Relaxed structures from a DFT study of a Ga dangling bond (backed by two As and one O) near the interface of Al2O3 on cation-terminated In0.5Ga0.5As(001)

They can include metastable forms and reference structures, such as a clean host or a free molecule. Learned potentials proposed many of the starting structures, and made any amorphous part.

A reaction's end (Al58As48Ga28H4In28NO98, net moment 1 μB), relaxed in r2SCAN:
265
Lattice="11.849 0 0 0 11.7451 0 0.4268 0.5867 31.418" pbc="T T T"
In 0.405 0.088 0.011
In 6.573 5.651 0.003
Ga 9.063 3.123 0.108
O 7.897 10.578 0.109
Ga 2.598 3.433 0.317
In 11.419 6.582 0.266
In 6.154 11.737 0.473
Ga 2.893 9.164 0.842
Ga 8.989 9.266 0.841
H 2.955 0.7 0.885
As 4.388 4.78 1.513
As 1.875 1.491 1.733
As 7.63 1.787 1.668
As 10.213 4.718 1.657
As 1.539 7.459 1.824
As 7.545 7.463 1.761
As 10.545 10.782 1.897
As 4.436 10.575 2.035
In 11.856 3.192 3.093
In 5.908 3.251 3.074
Ga 3.08 6.084 3.215
Ga 9.011 0.354 3.251
Ga 8.879 6.067 3.264
In 6.003 8.921 3.305
In 0.082 9.105 3.315
Ga 3.063 0.265 3.518
As 1.688 4.592 4.625
As 7.64 10.513 4.641
As 10.297 1.823 4.744
As 7.512 4.61 4.698
As 10.305 7.56 4.685
As 4.49 1.792 4.763
As 4.337 7.564 4.76
As 1.67 10.504 4.848
In 0.103 6.097 6.116
Ga 8.969 9.06 6.15
In 6.063 0.223 6.167
In 11.881 0.304 6.195
Ga 3.042 3.211 6.182
Ga 8.909 3.208 6.207
In 5.982 6.112 6.195
Ga 3.033 9.044 6.268
As 1.677 1.746 7.645
As 10.324 4.672 7.623
As 7.59 7.616 7.63
As 10.309 10.53 7.638
As 7.595 1.713 7.683
As 4.389 4.657 7.668
As 1.649 7.566 7.666
As 4.426 10.541 7.655
Ga 8.97 0.247 9.127
Ga 3.043 0.268 9.102
In 5.992 3.194 9.135
In 11.912 3.204 9.117
Ga 3.033 6.122 9.119
Ga 8.976 6.153 9.083
In 6.002 9.068 9.135
In 11.9 9.062 9.111
As 4.393 1.731 10.59
As 10.339 1.713 10.592
As 1.65 4.695 10.581
As 7.616 4.695 10.559
As 4.411 7.566 10.584
As 10.329 7.58 10.592
As 1.654 10.548 10.552
As 7.607 10.531 10.594
In 6.045 0.304 12.048
Ga 3.02 3.227 12.01
Ga 8.986 3.234 12.018
Ga 3.001 9.043 11.975
Ga 8.957 9.039 12.044
In 11.935 0.252 12.086
In 6.045 6.143 12.086
In 11.932 6.144 12.105
As 4.389 10.505 13.365
As 1.649 1.823 13.495
As 7.628 1.822 13.499
As 4.409 4.656 13.493
As 10.31 10.486 13.507
As 10.354 4.641 13.561
As 7.648 7.59 13.589
As 1.663 7.655 13.557
Ga 3.074 0.28 14.751
Ga 8.994 0.304 14.894
Ga 3.055 6.132 14.934
In 5.989 9.151 14.904
In 5.967 3.203 15.019
In 11.931 3.222 15.121
Ga 9.017 6.073 15.073
In 11.808 9.003 15.078
As 1.609 10.717 16.21
As 4.499 1.474 16.333
As 7.462 10.784 16.307
As 4.501 7.573 16.381
As 10.374 1.582 16.506
As 7.646 4.553 16.532
As 1.772 4.726 16.486
As 10.379 7.449 16.687
Ga 2.913 9.075 17.404
Ga 8.771 9.141 17.498
Ga 3.078 2.927 17.619
In 6.432 6.471 17.787
In 0.44 0.493 18.034
Ga 8.89 2.836 18.004
O 1.537 8.027 18.143
In 6.095 0.417 18.288
In 0.502 6.213 18.301
O 7.389 8.193 18.386
O 1.629 2.144 18.574
O 7.87 1.511 18.923
O 4.355 3.35 18.923
H 9.662 3.727 19.011
O 2.832 10.05 19.081
O 8.77 10.196 19.12
O 3.389 6.041 19.487
O 4.347 0.726 19.597
Al 1.371 9.015 19.577
O 5.747 10.28 19.669
O 0.745 4.646 19.751
Al 4.602 4.859 19.764
O 6.091 5.856 19.775
Al 7.243 9.329 19.756
O 11.519 9.361 19.816
O 11.703 11.784 19.974
Al 1.173 2.978 20.06
Al 10.221 10.674 20.129
Al 4.059 10.813 20.144
O 11.817 6.983 20.457
Al 4.398 2.27 20.57
Al 8.049 1.493 20.745
O 11.497 2.524 20.817
O 6.304 2.216 20.888
O 2.291 8.346 20.933
Al 3.126 6.839 20.969
O 9.614 0.514 21.116
O 2.627 2.957 21.069
Al 0.49 5.536 21.236
O 7.231 8.237 21.186
O 4.789 4.043 21.349
Al 6.232 6.74 21.342
Al 11.039 8.366 21.325
O 9.628 9.567 21.407
O 8.602 3.117 21.491
Al 11.469 0.877 21.653
O 3.232 10.641 21.8
Al 10.331 3.304 21.945
Al 6.741 3.708 21.891
O 7.379 11.943 21.911
O 2.155 5.688 21.97
O 4.582 6.967 21.956
O 4.329 1.229 22.175
O 10.999 4.928 22.227
O 6.965 5.46 22.334
O 1.296 0.946 22.404
Al 3.097 4.103 22.414
O 9.935 7.413 22.46
Al 8.533 8.577 22.485
O 0.372 9.079 22.508
Al 2.19 9.274 22.456
Al 6.015 1.11 22.595
Al 9.013 11.517 22.807
Al 2.915 12.119 22.847
O 10.897 11.466 23.041
O 11.056 2.327 23.246
O 6.555 2.718 23.344
Al 10.324 6.052 23.481
O 1.649 3.765 23.599
O 4.192 4.795 23.645
O 2.913 8.125 23.62
O 8.585 9.983 23.663
Al 1.104 2.074 23.818
Al 3.838 6.591 23.766
O 7.645 7.701 23.816
Al 11.843 10.241 23.813
O 8.869 1.198 23.941
Al 7.329 5.999 24.016
O 1.828 10.353 24.06
O 8.995 5.184 24.218
O 6.203 0.472 24.353
O 2.831 1.292 24.395
O 11.798 6.379 24.429
Al 7.355 1.795 24.591
Al 1.226 5.123 24.721
O 5.314 6.819 24.703
Al 10.359 1.688 24.894
Al 8.211 8.949 25.085
Al 2.44 9.001 25.089
Al 5.069 4.706 25.186
O 6.837 4.803 25.221
O 2.675 5.958 25.236
O 11.055 9.563 25.228
O 12.139 1.499 25.266
O 6.387 9.542 25.372
O 9.507 7.565 25.539
Al 8.566 4.148 25.691
Al 11.44 7.782 25.698
O 10.261 3.371 25.77
Al 6.091 11.223 25.815
Al 3.72 1.483 25.943
O 4.628 3.077 25.877
Al 5.43 8.157 25.873
O 7.843 2.533 26.066
O 9.773 0.501 26.248
O 1.281 8.332 26.205
O 3.767 8.755 26.205
O 1.073 4.325 26.307
O 4.582 11.765 26.514
O 8.627 9.697 26.685
Al 10.319 10.52 26.685
Al 0.81 1.083 26.879
O 4.59 5.397 26.863
Al 2.67 5.131 27.004
O 11.172 6.572 27.04
Al 9.408 6.651 27.043
O 12.131 11.204 27.049
Al 11.452 3.674 27.072
O 6.598 7.482 27.076
O 2.452 1.535 27.211
O 8.746 5.042 27.242
O 6.978 12.02 27.166
Al 8.472 1.263 27.335
Al 4.911 3.671 27.624
Al 2.634 8.115 27.589
O 11.554 2.085 27.864
O 1.951 6.47 27.971
Al 7.658 8.838 28.02
Al 5.623 6.338 28.116
O 3.192 3.87 28.2
O 10.859 9.448 28.188
O 5.011 2.069 28.251
Al 5.451 12.092 28.317
Al 12.142 6.211 28.434
O 4.192 7.569 28.408
O 8.84 2.651 28.527
O 6.289 4.608 28.466
O 8.892 7.458 28.457
O 6.088 9.719 28.453
Al 0.389 10.428 28.597
Al 8.038 4.206 28.699
O 11.758 4.506 28.678
O 2.006 9.565 28.664
O 9.235 12.035 28.779
Al 3.206 2.071 28.917
Al 10.521 1.441 29.192
O 3.796 11.952 29.209
Al 10.022 8.478 29.441
Al 5.213 8.572 29.432
O 8.466 9.496 29.506
O 6.203 7.113 29.743
O 11.467 7.193 29.667
O 11.705 11.763 29.694
Al 3.062 10.514 29.752
Al 8.085 11.152 29.762
O 6.547 12.051 29.823
O 1.646 2.129 29.914
Al 0.599 3.536 30.024
H 4.947 3.482 30.225
O 8.315 4.73 30.423
O 10.853 2.684 30.572
N 4.137 2.967 30.557
O 4.196 9.394 30.584
H 4.516 2.233 31.149
O 1.44 4.684 31.069
O 10.464 8.8 31.174
O 2.124 10.768 31.222

A reaction's end (Al58As48Ga28H4In28NO98, net moment 1 μB), relaxed in HSE06:
265
Lattice="11.849 0 0 0 11.7451 0 0.4268 0.5867 31.418" pbc="T T T"
In 0.438 0.104 0.048
Ga 9.165 3.119 0.066
O 7.949 10.588 0.089
In 11.394 6.623 0.3
H 4.868 2.489 0.351
In 6.243 11.721 0.506
Ga 2.556 3.496 0.607
Ga 2.92 9.176 0.852
Ga 8.983 9.26 0.888
As 4.301 4.964 1.603
As 7.632 1.867 1.658
As 10.229 4.729 1.684
As 7.468 7.55 1.79
As 1.548 1.669 1.91
As 1.491 7.535 1.858
As 10.534 10.816 1.901
As 4.42 10.658 2.021
In 5.889 3.392 3.061
Ga 8.98 0.403 3.239
In 11.812 3.271 3.224
Ga 8.843 6.15 3.247
Ga 2.959 6.131 3.299
Ga 2.996 0.391 3.425
In 5.985 9.017 3.359
In 0.056 9.176 3.355
As 4.455 1.873 4.714
As 1.598 4.67 4.741
As 7.502 4.684 4.707
As 10.277 7.621 4.703
As 7.606 10.604 4.684
As 10.258 1.85 4.77
As 4.295 7.636 4.772
As 1.677 10.588 4.826
In 6.004 0.32 6.16
In 11.876 0.344 6.195
Ga 3.019 3.251 6.193
Ga 8.878 3.266 6.218
In 5.948 6.178 6.189
In 11.879 6.185 6.192
Ga 8.936 9.118 6.162
Ga 3.014 9.12 6.273
As 7.558 7.662 7.64
As 10.298 10.58 7.643
As 1.652 1.787 7.661
As 7.557 1.772 7.688
As 4.373 4.709 7.67
As 10.282 4.718 7.662
As 1.626 7.641 7.685
As 4.41 10.608 7.665
Ga 3.019 0.312 9.117
Ga 8.946 0.295 9.121
In 11.891 3.248 9.123
In 5.97 3.253 9.143
Ga 3.011 6.172 9.119
Ga 8.931 6.196 9.107
In 5.978 9.121 9.132
In 11.876 9.119 9.129
As 4.382 1.773 10.594
As 10.324 1.751 10.595
As 1.631 4.734 10.584
As 7.584 4.734 10.587
As 4.399 7.611 10.587
As 10.311 7.622 10.599
As 1.633 10.59 10.573
As 7.588 10.57 10.595
In 6.026 0.336 12.044
Ga 3.003 3.26 12.013
Ga 8.968 3.262 12.024
Ga 2.984 9.074 11.983
Ga 8.937 9.075 12.048
In 11.913 0.29 12.091
In 6.017 6.186 12.095
In 11.914 6.182 12.1
As 4.382 10.534 13.37
As 1.635 1.846 13.502
As 7.611 1.839 13.503
As 4.395 4.684 13.496
As 10.299 10.517 13.513
As 10.346 4.671 13.556
As 7.632 7.618 13.595
As 1.648 7.675 13.563
Ga 3.061 0.298 14.761
Ga 8.979 0.324 14.902
Ga 3.04 6.149 14.94
In 5.972 9.171 14.903
In 5.955 3.226 15.006
In 11.921 3.253 15.107
Ga 9.006 6.091 15.071
In 11.797 9.028 15.069
As 1.598 10.724 16.222
As 4.512 1.49 16.329
As 7.462 10.775 16.317
As 4.498 7.585 16.378
As 10.369 1.62 16.495
As 7.63 4.565 16.525
As 1.766 4.727 16.494
As 10.389 7.454 16.677
Ga 2.899 9.069 17.408
Ga 8.766 9.116 17.499
Ga 3.083 2.925 17.625
In 6.411 6.465 17.792
In 0.417 0.519 18.008
Ga 8.871 2.847 18.004
O 1.539 8.01 18.159
In 6.108 0.403 18.267
In 0.498 6.205 18.3
O 7.386 8.171 18.387
O 1.64 2.132 18.577
O 7.871 1.499 18.918
O 4.358 3.337 18.939
H 9.628 3.75 19.02
O 2.847 10.02 19.091
O 8.781 10.154 19.125
O 3.415 6.026 19.515
O 4.376 0.7 19.582
Al 1.392 8.987 19.597
O 5.761 10.253 19.678
O 0.77 4.631 19.753
Al 4.615 4.838 19.786
O 6.101 5.834 19.78
Al 7.249 9.3 19.759
O 11.546 9.34 19.851
O 11.679 11.765 19.927
Al 1.196 2.964 20.063
Al 10.23 10.634 20.125
Al 4.082 10.789 20.135
O 11.834 6.96 20.462
Al 4.423 2.247 20.558
Al 8.063 1.467 20.736
O 11.51 2.499 20.795
O 6.324 2.198 20.885
Al 3.152 6.815 20.997
O 2.315 8.318 20.95
O 9.621 0.482 21.108
O 2.647 2.933 21.081
Al 0.518 5.516 21.235
O 7.243 8.203 21.189
Al 6.248 6.706 21.349
Al 11.056 8.339 21.335
O 4.807 4.017 21.366
O 9.636 9.536 21.413
O 8.62 3.089 21.482
Al 11.465 0.842 21.613
O 3.239 10.615 21.79
Al 10.348 3.282 21.917
Al 6.762 3.676 21.89
O 7.397 11.917 21.904
O 2.177 5.661 21.988
O 4.607 6.927 21.985
O 4.364 1.189 22.143
O 11.024 4.901 22.215
O 6.992 5.425 22.33
O 1.298 0.915 22.354
Al 3.124 4.079 22.424
O 9.948 7.38 22.461
Al 8.543 8.538 22.485
O 0.389 9.035 22.521
Al 2.204 9.246 22.469
Al 6.042 1.082 22.584
Al 9.031 11.468 22.787
Al 2.926 12.112 22.777
O 10.915 11.424 23.013
O 11.064 2.301 23.215
O 6.581 2.681 23.337
Al 10.354 6.02 23.472
O 1.66 3.736 23.594
O 2.929 8.089 23.628
O 4.208 4.752 23.681
O 8.59 9.942 23.659
Al 1.092 2.049 23.754
Al 3.852 6.554 23.791
O 7.649 7.66 23.82
Al 11.852 10.207 23.809
O 8.892 1.145 23.928
Al 7.381 5.95 24.006
O 1.832 10.311 24.063
O 9.03 5.14 24.199
O 2.857 1.282 24.314
O 11.816 6.339 24.435
O 6.223 12.193 24.358
Al 7.388 1.759 24.574
Al 1.247 5.088 24.722
O 5.297 6.782 24.763
Al 10.372 1.649 24.863
Al 8.216 8.912 25.086
Al 2.443 8.964 25.09
O 12.146 1.412 25.186
Al 5.099 4.705 25.226
O 6.87 4.777 25.215
O 11.07 9.524 25.227
O 2.69 5.918 25.255
O 6.392 9.524 25.388
O 9.526 7.53 25.534
Al 8.613 4.111 25.672
Al 11.457 7.744 25.699
Al 3.759 1.464 25.826
O 10.309 3.325 25.753
Al 6.127 11.211 25.835
O 4.688 3.032 25.936
Al 5.429 8.143 25.908
O 7.893 2.496 26.038
O 1.294 8.29 26.207
O 3.766 8.761 26.212
O 9.813 12.205 26.235
O 1.094 4.287 26.299
O 4.638 11.826 26.521
O 8.636 9.669 26.676
Al 10.333 10.47 26.686
Al 0.781 1.016 26.793
O 4.596 5.347 26.918
Al 2.67 5.097 27.018
Al 9.43 6.635 27.046
O 12.143 11.147 27.041
O 2.44 1.466 27.051
Al 11.479 3.648 27.076
O 11.193 6.555 27.057
O 6.619 7.458 27.077
O 8.803 5.012 27.205
O 7 12.031 27.192
Al 8.534 1.225 27.318
Al 2.644 8.085 27.593
Al 4.923 3.647 27.68
O 11.633 2.05 27.839
O 1.965 6.438 27.985
Al 7.66 8.813 28.021
Al 5.67 6.312 28.137
O 3.17 3.78 28.185
O 10.859 9.44 28.211
Al 5.475 12.08 28.347
O 6.357 4.557 28.441
O 8.904 7.445 28.45
O 4.211 7.551 28.387
O 6.085 9.698 28.44
O 4.958 2.094 28.489
O 8.951 2.608 28.457
Al 12.154 6.194 28.463
Al 0.396 10.411 28.608
Al 3.095 1.913 28.665
Al 8.127 4.156 28.652
O 11.829 4.47 28.677
O 1.993 9.522 28.681
O 9.284 12.009 28.78
O 3.76 11.886 29.101
Al 10.575 1.428 29.172
Al 5.227 8.54 29.432
Al 10.015 8.461 29.455
O 8.46 9.481 29.495
O 6.214 7.087 29.739
O 11.474 7.177 29.692
Al 3.061 10.47 29.747
O 11.787 11.779 29.688
Al 8.113 11.141 29.754
O 6.563 12.027 29.841
O 1.831 2.116 29.913
Al 0.726 3.504 30.005
H 4.827 2.846 30.211
O 8.54 4.665 30.293
O 10.975 2.641 30.552
O 4.197 9.368 30.578
O 1.537 4.646 31.053
N 4.492 2.864 31.183
O 10.434 8.787 31.19
O 2.188 10.826 31.229
H 4.188 1.917 31.392
In 7.089 6.149 31.408

A reaction's end (Al58As48Ga28H4In28NO98, net moment 1 μB), relaxed in HSE06:
265
Lattice="11.849 0 0 0 11.7451 0 0.4268 0.5867 31.418" pbc="T T T"
In 6.604 5.516 0.012
In 0.4 0.092 0.054
Ga 9.085 3.133 0.1
O 7.908 10.576 0.081
In 11.387 6.572 0.295
Ga 2.506 3.413 0.447
In 6.267 0.052 0.498
Ga 2.9 9.144 0.92
Ga 8.95 9.235 0.873
As 4.241 4.87 1.53
As 7.624 1.882 1.709
As 10.187 4.727 1.7
As 7.428 7.534 1.772
As 1.521 1.66 1.886
As 1.452 7.506 1.881
As 10.495 10.79 1.895
As 4.412 10.689 1.978
In 5.817 3.368 3.035
In 11.793 3.255 3.205
Ga 8.796 6.144 3.248
Ga 8.974 0.384 3.257
Ga 2.955 6.08 3.255
In 5.966 9.024 3.332
Ga 2.959 0.388 3.401
In 11.863 9.16 3.362
As 4.419 1.852 4.711
As 1.581 4.654 4.726
As 7.451 4.661 4.688
As 4.273 7.621 4.73
As 10.239 7.605 4.707
As 7.58 10.595 4.686
As 10.245 1.845 4.771
As 1.654 10.575 4.81
In 5.979 0.311 6.159
In 11.862 0.335 6.191
Ga 2.993 3.24 6.189
Ga 8.846 3.261 6.204
In 5.924 6.177 6.17
In 11.861 6.17 6.178
Ga 2.993 9.1 6.248
Ga 8.909 9.107 6.165
As 7.532 7.65 7.638
As 10.279 10.573 7.638
As 1.633 1.777 7.662
As 7.536 1.766 7.683
As 4.352 4.706 7.658
As 10.259 4.708 7.651
As 1.606 7.63 7.672
As 4.385 10.59 7.653
Ga 3.004 0.301 9.111
Ga 8.929 0.291 9.116
In 11.87 3.242 9.117
In 5.951 3.253 9.134
Ga 2.993 6.166 9.112
Ga 8.915 6.189 9.1
In 5.958 9.115 9.129
In 11.861 9.112 9.121
As 10.307 1.746 10.594
As 4.368 1.767 10.587
As 1.615 4.728 10.579
As 7.569 4.728 10.585
As 4.381 7.604 10.584
As 10.297 7.616 10.594
As 1.618 10.582 10.57
As 7.572 10.565 10.591
In 6.015 0.337 12.04
Ga 2.991 3.256 12.007
Ga 8.955 3.259 12.023
Ga 2.973 9.07 11.982
Ga 8.926 9.072 12.044
In 11.901 0.288 12.088
In 6.005 6.184 12.093
In 11.902 6.179 12.097
As 4.373 10.534 13.369
As 1.625 1.843 13.5
As 7.602 1.836 13.505
As 4.386 4.68 13.494
As 10.289 10.515 13.512
As 10.338 4.667 13.557
As 7.623 7.617 13.593
As 1.637 7.673 13.562
Ga 3.054 0.299 14.761
Ga 8.974 0.325 14.906
Ga 3.035 6.149 14.937
In 5.971 9.178 14.901
In 5.948 3.225 15.008
In 11.915 3.251 15.11
Ga 9 6.091 15.07
In 11.791 9.03 15.068
As 1.59 10.727 16.226
As 4.506 1.488 16.334
As 7.457 10.78 16.325
As 4.496 7.589 16.373
As 10.367 1.616 16.505
As 7.625 4.566 16.527
As 1.763 4.728 16.492
As 10.385 7.457 16.677
Ga 2.903 9.078 17.406
Ga 8.771 9.126 17.505
Ga 3.083 2.929 17.627
In 6.413 6.477 17.785
In 0.42 0.519 18.025
Ga 8.87 2.85 18.009
O 1.543 8.016 18.156
In 6.105 0.413 18.28
In 0.499 6.212 18.295
O 7.388 8.181 18.39
O 1.637 2.139 18.579
O 7.87 1.506 18.933
O 4.36 3.336 18.94
H 9.627 3.753 19.026
O 2.85 10.033 19.092
O 8.791 10.164 19.134
O 3.413 6.022 19.505
O 4.379 0.708 19.606
Al 1.394 8.998 19.589
O 0.756 4.638 19.75
O 5.764 10.263 19.684
Al 4.619 4.839 19.78
O 6.103 5.84 19.772
Al 7.254 9.311 19.76
O 11.55 9.351 19.846
O 11.706 11.773 19.96
Al 1.193 2.975 20.062
Al 10.242 10.652 20.137
Al 4.083 10.795 20.148
O 11.839 6.97 20.464
Al 4.41 2.254 20.575
Al 8.071 1.473 20.75
O 11.524 2.503 20.822
O 6.321 2.199 20.904
O 2.321 8.326 20.939
Al 3.148 6.816 20.982
O 9.634 0.492 21.122
O 2.643 2.945 21.076
Al 0.511 5.522 21.234
O 7.253 8.212 21.189
Al 6.254 6.715 21.337
Al 11.067 8.351 21.335
O 4.808 4.023 21.363
O 9.653 9.551 21.422
O 8.628 3.093 21.497
Al 11.497 0.854 21.648
O 3.26 10.624 21.808
Al 10.358 3.279 21.945
Al 6.768 3.685 21.896
O 7.403 11.931 21.919
O 2.175 5.665 21.981
O 4.608 6.934 21.965
O 4.345 1.216 22.185
O 11.027 4.904 22.227
O 6.99 5.436 22.327
O 1.327 0.924 22.416
Al 3.122 4.086 22.418
O 9.961 7.393 22.461
Al 8.556 8.551 22.484
O 0.404 9.05 22.52
Al 2.219 9.254 22.454
Al 6.036 1.102 22.583
Al 9.043 11.483 22.797
Al 2.943 12.095 22.861
O 10.931 11.44 23.036
O 11.091 2.301 23.243
O 6.585 2.696 23.346
Al 10.355 6.032 23.477
O 1.685 3.738 23.612
O 2.943 8.097 23.609
O 4.211 4.767 23.666
O 8.603 9.954 23.663
Al 1.128 2.053 23.817
Al 3.874 6.567 23.764
O 7.668 7.673 23.816
Al 11.872 10.217 23.811
O 8.907 1.162 23.934
Al 7.367 5.969 24.004
O 1.859 10.328 24.054
O 9.025 5.158 24.197
O 6.218 0.457 24.351
O 2.867 1.248 24.428
O 11.825 6.346 24.432
Al 7.397 1.761 24.57
Al 1.257 5.097 24.725
O 5.332 6.797 24.717
Al 10.398 1.659 24.881
Al 8.235 8.915 25.083
Al 2.464 8.971 25.068
Al 5.106 4.685 25.197
O 6.871 4.777 25.205
O 2.7 5.942 25.245
O 11.091 9.539 25.23
O 12.179 1.478 25.27
O 6.403 9.518 25.373
O 9.543 7.539 25.525
O 10.304 3.345 25.745
Al 8.61 4.121 25.663
Al 11.47 7.756 25.69
Al 6.123 11.196 25.791
O 4.669 3.043 25.919
Al 5.448 8.133 25.887
Al 3.743 1.463 25.976
O 7.891 2.504 26.037
O 1.314 8.301 26.183
O 3.786 8.76 26.186
O 9.821 12.206 26.224
O 1.112 4.304 26.314
O 4.639 11.759 26.564
O 8.646 9.669 26.675
Al 10.341 10.482 26.681
Al 0.827 1.065 26.89
O 4.631 5.37 26.867
Al 2.7 5.15 26.991
Al 9.445 6.638 27.036
O 11.207 6.573 27.046
Al 11.474 3.658 27.066
O 6.635 7.462 27.066
O 12.158 11.185 27.056
O 7.028 12.016 27.127
O 8.805 5.02 27.199
Al 8.547 1.231 27.296
O 2.482 1.495 27.271
Al 4.961 3.644 27.643
Al 2.655 8.083 27.552
O 11.573 2.068 27.851
O 1.967 6.461 27.971
Al 7.684 8.804 28.024
Al 5.684 6.302 28.11
O 3.232 3.92 28.211
O 10.865 9.439 28.195
Al 5.561 12.097 28.244
O 4.92 2.027 28.328
O 6.363 4.541 28.415
O 8.92 7.442 28.444
O 4.22 7.565 28.361
O 8.925 2.601 28.454
Al 12.159 6.202 28.453
O 6.12 9.682 28.492
Al 8.128 4.158 28.645
O 1.98 9.522 28.641
Al 12.22 10.432 28.61
O 11.763 4.494 28.666
O 9.257 12.002 28.762
Al 3.125 2.266 28.917
Al 10.525 1.438 29.181
O 3.962 11.703 29.322
Al 5.246 8.501 29.447
Al 10.032 8.457 29.455
O 8.486 9.478 29.496
O 6.214 7.04 29.725
O 11.496 7.195 29.683
Al 8.095 11.129 29.746
O 11.731 11.761 29.711
Al 3.014 10.281 29.806
O 6.562 12.068 29.807
O 1.613 2.133 29.875
Al 0.557 3.533 30.042
H 4.411 11.92 30.152
O 8.493 4.666 30.296
H 4.934 3.219 30.51
O 10.853 2.653 30.573
O 4.164 9.232 30.63
N 4.011 2.837 30.689
O 1.398 4.671 31.068
O 10.429 8.764 31.196
O 2.175 10.79 31.236
H 4.165 2.05 31.315
